Relaxed structures: amorphous In49W19Sn18Zn14 oxide

A learned potential made each cell by melting and quenching, and DFT then relaxed it at 0 K.

A cell of the glass, with its volume free (In18O65Sn6W7Zn5), relaxed in r2SCAN+rVV10:
101
Lattice="10.8855 0 0 0 10.8855 0 0 0 10.8855" pbc="T T T"
O 10.776 0.758 0.109
O 1.475 9.247 0.159
In 9.153 3.948 0.277
O 6.964 7.282 0.828
In 4.985 0.381 0.954
O 7.475 0.733 0.986
O 10.011 5.581 0.971
Sn 3.548 3.76 1.151
In 8.994 7.35 1.208
O 8.908 9.495 1.188
In 1.613 0.287 1.266
O 1.823 2.74 1.271
In 3.048 8.316 1.254
Zn 0.956 5.736 1.368
O 9.954 2.782 1.851
O 4.57 2.225 2.009
O 3.44 10.276 2.025
O 4.062 5.244 2.307
O 6.92 4.649 2.383
In 5.861 6.491 2.391
O 1.629 7.225 2.405
O 0.442 9.675 2.519
W 7.941 10.451 2.451
W 0.581 2.858 2.772
O 4.34 7.785 2.809
O 6.086 10.864 2.893
O 1.225 4.57 3.054
O 1.216 1.217 3.203
O 9.906 7.313 3.207
O 9.138 0.419 3.412
O 7.715 8.936 3.471
Zn 3.04 6.241 3.719
W 0.754 8.444 3.723
Zn 4.266 9.638 3.749
In 5.388 1.868 3.898
O 7.525 2.441 3.852
O 9.144 4.802 3.87
W 7.456 4.225 4.047
O 7.002 6.358 4.447
O 2.271 9.042 4.406
O 10.831 2.938 4.584
Sn 8.679 7.676 4.792
O 5.668 3.832 4.856
O 1.3 6.624 4.956
O 4.224 0.6 5.051
In 10.822 5.09 5.078
O 10.438 8.924 5.109
In 10.066 1.101 5.22
O 5.093 8.812 5.269
O 2.869 3.419 5.53
O 3.936 6.154 5.506
O 0.92 0.346 5.904
In 2.546 1.501 6.011
O 8.274 3.886 6.057
O 8.564 0.041 6.202
O 9.489 6.494 6.209
In 5.796 7.112 6.162
Sn 4.378 4.341 6.43
O 7.548 8.415 6.352
In 2.308 6.886 6.792
In 4.525 9.983 6.758
Zn 0.608 9.59 6.858
O 10.829 4.372 7.081
O 9.982 1.946 7.321
O 5.951 5.363 7.263
O 2.498 8.859 7.287
W 8.035 9.859 7.503
W 9.172 3.606 7.554
O 9.721 8.887 7.722
O 6.372 10.485 7.709
O 3.391 0.441 7.797
O 4.985 2.934 7.761
O 3.106 5.296 7.963
O 5.117 8.155 8.141
O 0.752 6.57 8.316
Sn 9.664 6.941 8.277
O 7.735 2.658 8.385
O 2.021 2.624 8.557
O 8.641 5.187 8.651
O 0.689 10.397 8.68
In 1.262 4.573 8.905
O 7.53 8.205 9.006
In 0.345 1.498 9.086
Sn 3.874 1.934 9.114
In 6.255 4.275 9.061
O 8.614 10.826 9.148
In 2.587 9.65 9.282
O 10.344 3.415 9.497
Zn 3.605 5.998 9.733
W 5.925 7.949 9.812
O 5.56 1.105 9.923
Sn 7.481 1.399 9.985
O 5.571 6.096 9.991
O 4.358 3.609 10.237
O 9.842 7.695 10.171
O 3.715 7.913 10.212
In 10.3 9.702 10.304
O 3.09 0.601 10.496
O 7.287 3.311 10.755
O 5.676 9.431 10.791
O 2.202 5.139 10.862

A cell of the glass, with its volume free (In18O67Sn7W7Zn5), relaxed in r2SCAN+rVV10:
104
Lattice="11.0527 0 0 0 11.0527 0 0 0 11.0527" pbc="T T T"
W 1.095 6.608 0.013
O 0.508 2.282 0.186
O 10.185 11.027 0.203
In 9.213 2.06 0.281
O 5.466 11.038 0.277
O 2.977 6.327 0.537
In 1.06 0.394 0.841
O 5.755 7.669 0.813
O 0.993 8.172 0.81
O 7.57 9.311 0.791
Zn 2.794 9.1 0.873
O 3.055 1.475 1.061
O 5.27 5.113 1.195
O 0.518 5.465 1.288
O 7.828 6.098 1.276
Zn 9.185 10.222 1.639
O 8.964 3.446 1.797
O 8.294 0.9 1.921
O 5.614 2.522 2.01
O 3.025 3.804 1.964
In 7.083 4.207 1.957
Sn 4.277 6.698 2.144
In 7.393 7.814 2.421
O 9.858 8.524 2.441
O 3.725 8.629 2.408
In 6.462 0.394 2.637
W 3.859 2.234 2.567
O 1.455 10.708 2.733
O 4.44 0.412 2.942
In 1.004 4.356 2.928
O 0.127 2.462 3.158
O 2.851 5.97 3.439
O 5.783 6.777 3.498
O 7.358 9.707 3.516
In 9.086 2.329 3.554
O 2.551 2.023 3.913
In 3.256 9.989 3.942
O 10.515 5.794 4.047
W 10.28 7.689 3.967
O 9.879 0.319 4.099
O 7.445 4.008 4.074
O 1.083 7.76 4.094
Sn 0.781 0.86 4.245
O 8.427 7.118 4.161
O 4.735 3.063 4.377
O 7.325 1.274 4.514
O 1.489 4.583 5.008
In 7.016 5.891 5.013
W 2.441 6.654 5.149
O 3.547 8.033 5.142
Sn 8.425 10.425 5.138
O 9.955 8.879 5.304
O 4.792 10.494 5.334
O 1.909 10.671 5.383
Sn 6.422 2.845 5.452
O 9.711 3.233 5.544
In 3.075 3.424 5.601
In 10.756 5.052 6.074
O 0.479 1.536 6.247
O 3.578 5.514 6.168
In 5.465 8.825 6.191
O 6.229 4.551 6.48
O 1.16 6.826 6.474
O 6.568 7.141 6.609
O 7.349 9.656 6.56
O 8.923 0.755 6.666
Zn 4.843 0.624 6.816
O 3.298 1.859 6.803
O 6.213 1.862 7.191
W 9.814 2.195 7.154
Sn 1.9 0.483 7.287
O 9.7 6.264 7.372
In 5.097 6.02 7.618
O 4.26 7.997 7.708
O 0.247 3.69 7.769
O 8.558 3.312 7.914
Zn 7.901 8.266 7.935
O 1.339 9.693 7.926
In 0.011 7.858 8.104
O 3.773 10.829 8.297
O 9.525 9.133 8.545
O 10.53 1.465 8.723
Sn 2.991 8.978 8.869
O 1.942 1.736 9.063
In 6.729 2.589 9.109
In 9.028 5.239 9.113
O 7.56 6.752 9.226
O 6.591 9.452 9.19
O 1.807 7.415 9.329
Zn 9.309 10.784 9.422
W 0.696 3.078 9.551
O 4.912 5.575 9.575
O 8.003 1.151 9.901
O 4.745 2.684 9.939
O 1.828 4.454 9.991
O 10.646 6.488 9.998
O 10.079 3.732 10.085
In 3.752 0.907 10.158
O 7.359 4.185 10.354
O 4.249 8.789 10.437
O 2.317 10.386 10.589
Sn 6.52 6.027 10.749
W 6 9.389 10.826
In 3.779 4.334 10.882

A cell of the glass, with its volume free (In18O67Sn7W7Zn5), relaxed in r2SCAN+rVV10:
104
Lattice="11.1628 0 0 0 11.1628 0 0 0 11.1628" pbc="T T T"
O 0.796 5.08 0.072
O 5.959 7.402 0.134
O 9.698 0.359 0.414
O 3.126 6.614 0.356
O 6.798 9.755 0.432
In 4.923 5.495 0.504
In 10.897 6.644 0.728
O 4.165 0.186 0.778
In 8.866 9.593 0.751
O 6.876 2 1.134
O 6.93 4.788 1.294
O 0.372 2.503 1.52
In 2.425 3.489 1.824
O 4.692 3.805 1.91
Sn 10.797 0.755 2.029
O 9.606 5.556 2.169
Sn 2.712 7.049 2.229
O 0.808 7.709 2.236
In 5.898 8.444 2.188
O 8.084 7.874 2.261
O 4.781 6.551 2.421
O 1.248 10.697 2.399
W 6.29 2.926 2.531
O 3.587 8.991 2.537
Sn 3.214 11.114 2.477
O 9.818 10.114 2.622
O 1.956 5.23 2.805
O 2.688 1.817 3.063
O 6.737 10.13 3.129
O 7.894 3.261 3.302
O 5.471 1.552 3.357
W 8.729 6.474 3.423
In 0.284 9.16 3.646
O 7.063 6.045 3.871
O 10.774 1.273 3.996
In 8.444 9.591 4.159
In 4.838 5.625 4.304
O 9.708 7.837 4.265
O 4.07 10.656 4.313
O 3 7.134 4.385
O 5.402 8.2 4.403
O 8.228 0.769 4.584
O 5.852 3.748 4.595
In 1.384 2.194 4.663
In 6.127 0.072 4.802
O 3.31 4.195 4.824
Zn 1.659 5.365 4.818
W 3.692 8.858 4.827
O 9.265 5.449 5.03
O 1.826 9.4 5.045
In 7.857 3.902 5.369
O 10.181 10.165 5.458
W 9.66 0.91 5.69
Sn 4.412 2.778 5.714
O 0.735 3.845 5.667
O 2.934 1.43 5.838
O 0.641 6.688 5.814
O 7.218 9.686 5.986
O 9.466 2.709 6.115
O 5.743 1.36 6.342
O 5.338 6.085 6.273
In 6.293 7.867 6.426
O 0.331 1.274 6.541
O 4.124 8.92 6.536
Zn 1.171 8.282 6.645
Sn 10.024 6.418 6.73
O 8.287 7.415 6.862
In 2.004 0.218 7.226
O 8.834 0.393 7.224
O 7.072 3.801 7.272
Sn 0.055 3.323 7.479
In 8.975 9.419 7.502
O 4.321 3.484 7.557
O 10.618 8.103 7.798
O 10.122 4.908 7.952
O 1.667 9.531 7.978
In 5.566 5.128 8.097
In 6.66 1.978 8.157
O 5.725 7.382 8.585
O 1.643 3.884 8.712
O 2.791 1.029 8.901
O 10.327 10.258 9.04
O 10.699 2.174 9.053
Sn 3.419 2.923 9.305
O 7.758 9.029 9.275
O 7.566 0.788 9.535
Zn 9.476 0.812 9.622
O 1.198 7.35 9.564
W 0.483 9.013 9.551
O 5.225 2.077 9.737
O 6.944 4.796 9.712
O 4.944 9.901 9.678
O 4.135 4.906 9.756
W 6.144 8.584 9.887
Zn 2.185 5.703 9.964
Zn 3.219 10.948 10.28
O 1.585 9.983 10.56
In 0.319 3.168 10.674
O 8.971 6.381 10.879
In 6.078 0.586 10.996
O 9.244 3.507 11.005
W 8.108 4.843 11.05
O 10.447 8.532 11.031
O 2.487 2.789 11.073

A cell of the glass, with its volume free (In18O65Sn6W7Zn5), relaxed in r2SCAN+rVV10:
101
Lattice="11.04 0 0 0 11.04 0 0 0 11.04" pbc="T T T"
In 10.119 5.618 0.014
O 1.185 6.132 0.046
In 5.238 8.52 0.073
O 7.405 3.593 0.167
O 9.876 7.79 0.281
O 7.381 9.154 0.27
O 8.388 0.932 0.527
O 2.137 3.686 0.579
O 8.057 5.953 0.554
In 0.868 8.29 0.562
O 0.134 10.306 0.7
O 4.416 4.575 0.794
W 6.38 5.048 0.772
O 2.772 0.514 1.178
Sn 3.684 2.362 1.191
Sn 9.288 2.642 1.165
In 6.516 0.126 1.262
O 6.021 6.979 1.466
Sn 8.207 7.745 1.502
O 0.094 2.072 1.727
O 2.565 8.289 1.828
O 5.17 9.591 1.841
O 5.419 1.803 2.002
O 10.337 4.74 1.969
Zn 0.578 0.348 2.228
O 8.926 9.6 2.285
O 6.403 4.462 2.429
In 1.072 3.742 2.588
In 3.352 10.127 2.693
O 0.291 7.558 2.787
O 8.589 2.961 2.94
O 2.865 2.688 3.01
O 2.217 5.612 2.967
O 8.348 6.739 3.167
Zn 5.501 7.831 3.244
O 7.226 0.418 3.304
W 1.914 7.31 3.426
O 1.427 10.243 3.513
In 6.67 2.616 3.616
In 9.241 4.842 3.816
O 10.134 0.626 3.896
W 8.836 10.457 3.92
O 3.743 8.181 4.034
O 6.861 9.075 4.086
O 4.043 10.95 4.486
O 0.116 3.732 4.598
In 3.804 2.129 4.8
O 5.024 3.968 4.785
O 9.665 9.159 4.836
O 7.598 4.018 5.008
O 6.139 6.562 5.024
In 8.106 7.66 5.038
Sn 5.982 10.712 5.067
O 1.657 7.435 5.229
O 5.795 1.657 5.32
In 0.797 10.988 5.275
O 9.531 6.163 5.434
O 1.901 1.817 5.646
O 2.657 4.459 5.707
O 7.948 10.921 5.664
W 6.175 4.954 5.812
W 1.163 3.745 6.142
In 3.5 8.794 6.102
O 5.447 9.428 6.52
O 1.985 10.059 6.807
O 10.655 0.228 6.902
O 0.33 5.118 7.017
Zn 1.495 6.781 7.139
O 8.139 7.883 7.123
O 4.966 5.005 7.204
O 7.513 5.193 7.217
Sn 9.472 6.36 7.4
In 8.701 0.647 7.479
O 3.302 7.252 7.543
Zn 2.159 0.966 7.629
O 4.077 0.89 7.828
O 1.357 2.883 7.815
O 10.976 7.64 7.831
In 6.932 9.179 8.097
O 9.085 2.528 8.188
O 6.772 0.188 8.253
In 0.287 9.664 8.27
O 6.225 2.645 8.656
Sn 4.655 6.301 8.67
O 9.22 10.065 8.889
In 7.75 4.032 8.997
W 5.277 1.202 9.103
In 10.916 2.379 9.131
O 9.301 5.492 9.141
O 5.615 8.019 9.148
O 0.99 0.659 9.224
O 3.014 4.898 9.204
O 1.652 9.098 9.835
O 5.991 5.335 9.876
O 4.197 2.129 10.297
O 5.434 10.876 10.414
O 10.12 3.498 10.614
O 3.783 6.889 10.739
Zn 1.87 10.856 10.688
W 2.831 5.302 10.905
In 9.276 10.148 10.947

A cell of the glass, with its volume free (In18O67Sn7W7Zn5), relaxed in r2SCAN+rVV10:
104
Lattice="11.1953 0 0 0 11.1953 0 0 0 11.1953" pbc="T T T"
Zn 1.957 8.372 0.083
O 10.493 2.789 0.236
O 9.465 8.816 0.335
In 7.46 9.328 0.502
O 6.202 10.952 0.941
W 5.007 7.285 0.958
O 7.986 1.696 1.227
Zn 3.437 2.5 1.237
O 1.981 3.697 1.245
O 5.092 5.605 1.271
O 0.136 0.008 1.462
In 11.141 6.47 1.576
W 9.365 2.885 1.694
O 2.663 0.679 1.762
O 6.625 7.786 1.827
O 1.005 8.331 1.772
In 4.301 10.578 1.763
O 5.317 2.75 1.9
In 10.343 9.443 2.14
O 8.333 4.287 2.178
O 4.014 8.345 2.152
O 10.791 4.437 2.486
O 8.24 9.905 2.586
O 9.7 7.313 2.813
In 7.229 0.524 2.976
O 9.95 1.969 3.036
O 1.404 6.128 3.143
Sn 1.515 4.163 3.212
In 1.215 0.413 3.3
O 3.562 4.281 3.37
In 2.379 7.841 3.482
O 5.289 11.128 3.55
W 5.212 3.523 3.558
In 7.802 8.073 3.644
In 9.345 5.291 3.815
O 1.491 2.333 3.934
O 6.09 4.984 3.997
O 10.716 10.499 4.014
O 6.725 2.325 4.103
O 2.128 9.752 4.085
O 6.088 8.616 4.785
O 8.501 0.526 4.892
O 8.142 6.478 4.882
O 4.382 2.612 5.011
O 9.507 3.779 5.224
O 3.7 7.364 5.161
O 2.669 0.625 5.33
O 9.079 8.893 5.347
In 4.827 0.565 5.484
O 1.404 4.31 5.567
W 9.673 10.507 5.609
Sn 2.435 2.572 5.839
Zn 6.888 5.447 5.775
In 7.923 2.415 5.86
O 1.229 8.134 6.125
W 4.997 8.144 6.104
Sn 2.06 10.067 6.097
O 4.157 9.865 6.307
O 0.112 10.703 6.509
O 10.645 5.822 6.707
O 6.53 0.736 6.753
Sn 10.81 3.702 6.771
O 5.914 6.73 6.834
O 6.856 3.931 6.904
O 0.873 2.163 7.019
O 8.816 10.718 7.346
O 3.691 2.026 7.379
O 9.339 2.352 7.373
W 0.37 7.179 7.392
O 6.467 9.195 7.432
O 2.206 10.509 8.049
O 4.1 7.963 8.098
Zn 0.805 0.686 8.216
O 10.398 8.198 8.239
W 7.059 10.84 8.176
O 1.574 6.585 8.536
Sn 6.915 4.395 8.844
O 8.206 6.041 8.769
In 6.778 7.56 8.808
O 10.866 3.94 8.855
In 3.798 9.735 9.113
O 5.426 10.992 9.061
In 3.6 6.157 9.15
Sn 3.74 2.427 9.272
In 9.51 2.162 9.436
O 5.716 2.913 9.43
O 5.61 5.803 9.373
O 7.731 0.846 9.491
O 2.872 4.229 9.501
O 7.864 9.42 9.492
O 10.677 0.457 9.633
In 10.014 9.668 9.706
Zn 9.631 5.299 9.803
O 1.804 1.714 9.966
O 8.272 3.703 10.156
O 0.842 9.547 10.286
In 1.029 3.889 10.561
O 5.804 8.19 10.671
O 11.147 5.732 10.894
O 4.246 1.52 10.968
In 6.349 1.617 11.009
O 3.388 7.135 11.016
O 3.211 10.064 11.108
Sn 1.445 0.104 11.163

A cell of the glass, with its volume free (In18O66Sn6W7Zn6), relaxed in r2SCAN+rVV10:
103
Lattice="11.0813 0 0 0 11.0813 0 0 0 11.0813" pbc="T T T"
O 6.384 7.739 0.069
O 1.363 1.987 0.243
In 5.746 3.307 0.173
W 0.878 8.647 0.173
W 4.931 10.914 0.244
O 8.937 0.898 0.576
In 2.568 3.646 0.641
O 0.562 10.434 0.585
In 10.324 5.328 0.669
Sn 8.334 7.866 0.711
O 6.239 5.279 0.858
W 4.936 6.632 1.036
O 3.312 11.011 0.987
O 10.404 8.177 1.088
O 2.099 8.202 1.345
O 6.129 10.46 1.445
O 3.504 5.7 1.501
O 4.28 3.038 1.639
O 7.32 2.959 1.632
O 0.965 4.891 1.741
O 9.714 3.615 1.801
O 4.433 8.217 1.867
In 1.428 0.733 1.997
W 8.853 1.873 1.976
O 9.036 6.307 2.234
O 8.172 8.844 2.429
In 7.434 4.927 2.732
O 10.582 1.487 2.798
O 2.077 2.512 2.882
O 6.034 6.684 2.879
Zn 1.852 6.035 3.004
In 6.186 8.896 3.033
In 0.25 3.447 3.205
Sn 2.844 8.789 3.295
O 8.025 1.011 3.398
In 10.014 8.033 3.355
O 1.773 10.44 3.546
Sn 3.898 3.054 3.637
O 1.032 7.63 3.658
O 4.446 9.938 3.685
O 5.161 1.532 3.928
O 5.692 4.135 3.997
O 3.015 4.945 4.068
O 8.355 3.816 4.291
O 10.183 9.895 4.275
Zn 6.867 2.483 4.471
In 4.888 5.936 4.681
O 3.58 7.573 4.702
O 6.722 9.625 4.937
O 0.258 4.446 5.005
In 8.448 10.756 4.984
Sn 5.24 11.043 5.138
O 8.974 7.593 5.314
In 0.768 10.356 5.4
O 3.019 2.793 5.477
O 6.458 6.869 5.813
O 6.863 1.02 5.912
In 9.491 4.177 5.954
In 2.119 4.637 6.112
O 0.961 1.037 6.431
O 3.761 11.02 6.41
O 4.085 5.416 6.628
Zn 3.122 7.474 6.575
W 7.911 7.306 6.705
O 1.613 9.028 6.755
O 9.375 10.629 6.849
Sn 2.962 1.682 7.124
O 8.828 2.606 7.114
Zn 10.259 1.295 7.166
O 8.516 5.63 7.201
O 4.89 2.461 7.57
O 10.864 4.681 7.602
O 1.868 6.383 7.699
In 6.919 1.893 7.846
O 4.262 8.365 7.813
O 7.191 8.709 7.828
O 2.015 3.367 7.925
O 9.523 8.118 7.919
In 0.492 7.918 8.123
Zn 3.141 9.885 8.067
In 4.919 4.447 8.289
O 6.376 6.207 8.569
W 8.828 9.908 8.657
O 7.688 0.214 8.799
O 2.781 0.569 8.791
O 11.027 1.953 8.878
W 0.365 3.717 8.962
Sn 5.602 7.962 9.189
O 10.465 10.418 9.161
O 6.782 3.521 9.28
In 8.106 5.084 9.266
Zn 2.547 6.146 9.563
O 1.682 9.246 9.634
In 1.077 0.474 9.911
O 4.966 9.759 9.939
O 9.901 4.092 9.988
O 4.067 4.196 10.164
O 1.402 4.637 10.175
O 0.611 7.09 10.192
O 8.411 9.18 10.266
O 4.147 6.951 10.365
O 5.464 1.355 10.585
O 8.91 6.384 10.608
